Relaxed crystal structures

AlOF (Pnma), relaxed in r2SCAN:
{"group": "Pnma", "cell": {"a": 8.994, "b": 8.518, "c": 4.834}, "sites": [["Al", "4c", 0.0735, 0.25, 0.1205], ["Al", "8d", 0.1329, 0.573, 0.4397], ["O", "4c", 0.2644, 0.25, 0.0423], ["O", "8d", 0.0155, 0.0849, 0.3013], ["F", "4c", 0.4781, 0.25, 0.7034], ["F", "8d", 0.2472, 0.5588, 0.1272]]}

Al2SiO4F2 (Pnma), relaxed in r2SCAN:
{"group": "Pnma", "cell": {"a": 8.796, "b": 8.392, "c": 4.652}, "sites": [["Al", "8d", 0.1306, 0.0829, 0.9034], ["Si", "4c", 0.9402, 0.25, 0.3976], ["O", "4c", 0.0317, 0.25, 0.704], ["O", "4c", 0.7559, 0.25, 0.4578], ["O", "8d", 0.9892, 0.0922, 0.2107], ["F", "8d", 0.2524, 0.0569, 0.5977]]}

Al2WO6 (Pnma), relaxed in r2SCAN:
{"group": "Pnma", "cell": {"a": 9.583, "b": 8.196, "c": 4.538}, "sites": [["Al", "8d", 0.6354, 0.0678, 0.9834], ["W", "4c", 0.8999, 0.25, 0.9861], ["O", "4c", 0.7092, 0.25, 0.809], ["O", "4c", 0.545, 0.25, 0.2615], ["O", "8d", 0.8011, 0.0771, 0.201], ["O", "8d", 0.9582, 0.0871, 0.7099]]}

Al2TeO6 (Pnma), relaxed in r2SCAN:
{"group": "Pnma", "cell": {"a": 9.689, "b": 8.191, "c": 4.421}, "sites": [["Al", "8d", 0.6322, 0.0722, 1.0037], ["Te", "4c", 0.8958, 0.25, 0.9974], ["O", "4c", 0.7148, 0.25, 0.807], ["O", "4c", 0.5551, 0.25, 0.2591], ["O", "8d", 0.801, 0.0776, 0.219], ["O", "8d", 0.963, 0.0858, 0.7206]]}

Al2SbO5F (Pnma), relaxed in r2SCAN:
{"group": "Pnma", "cell": {"a": 9.851, "b": 8.125, "c": 4.438}, "sites": [["Al", "8d", 0.6325, 0.0657, 0.0047], ["Sb", "4c", 0.9127, 0.25, 0.0164], ["F", "4c", 0.7093, 0.25, 0.7827], ["O", "4c", 0.5702, 0.25, 0.2364], ["O", "8d", 0.7999, 0.0763, 0.2049], ["O", "8d", 0.9656, 0.0851, 0.7177]]}

Al2TeO6 (Pnma), relaxed in r2SCAN:
{"group": "Pnma", "cell": {"a": 9.314, "b": 8.718, "c": 4.636}, "sites": [["Te", "4c", 0.1347, 0.25, 1.0451], ["Al", "8d", 0.136, 0.5841, 1.0463], ["O", "4c", 0.7744, 0.25, 0.1519], ["O", "8d", 0.7716, 0.5828, 0.1549], ["O", "4c", 0.9685, 0.25, 0.7902], ["O", "8d", 0.9679, 0.5822, 0.7871]]}

Al2TeO6 (P42/mnm), relaxed in r2SCAN:
{"group": "P4_2/mnm", "cell": {"a": 4.455, "c": 8.724}, "sites": [["Al", "4e", 0, 0, 0.335], ["Te", "2a", 0, 0, 0], ["O", "4f", 0.3066, 0.3066, 0], ["O", "8j", 0.3038, 0.3038, 0.332]]}

Al2TeO6 (Pbcn), relaxed in r2SCAN:
{"group": "Pbcn", "cell": {"a": 4.377, "b": 16.123, "c": 4.833}, "sites": [["Al", "4c", 0, 0.0519, 0.25], ["Te", "4c", 0, 0.3837, 0.25], ["Al", "4c", 0, 0.7204, 0.25], ["O", "8d", 0.267, 0.1283, 0.4172], ["O", "8d", 0.2699, 0.4624, 0.4189], ["O", "8d", 0.2699, 0.7946, 0.4225]]}
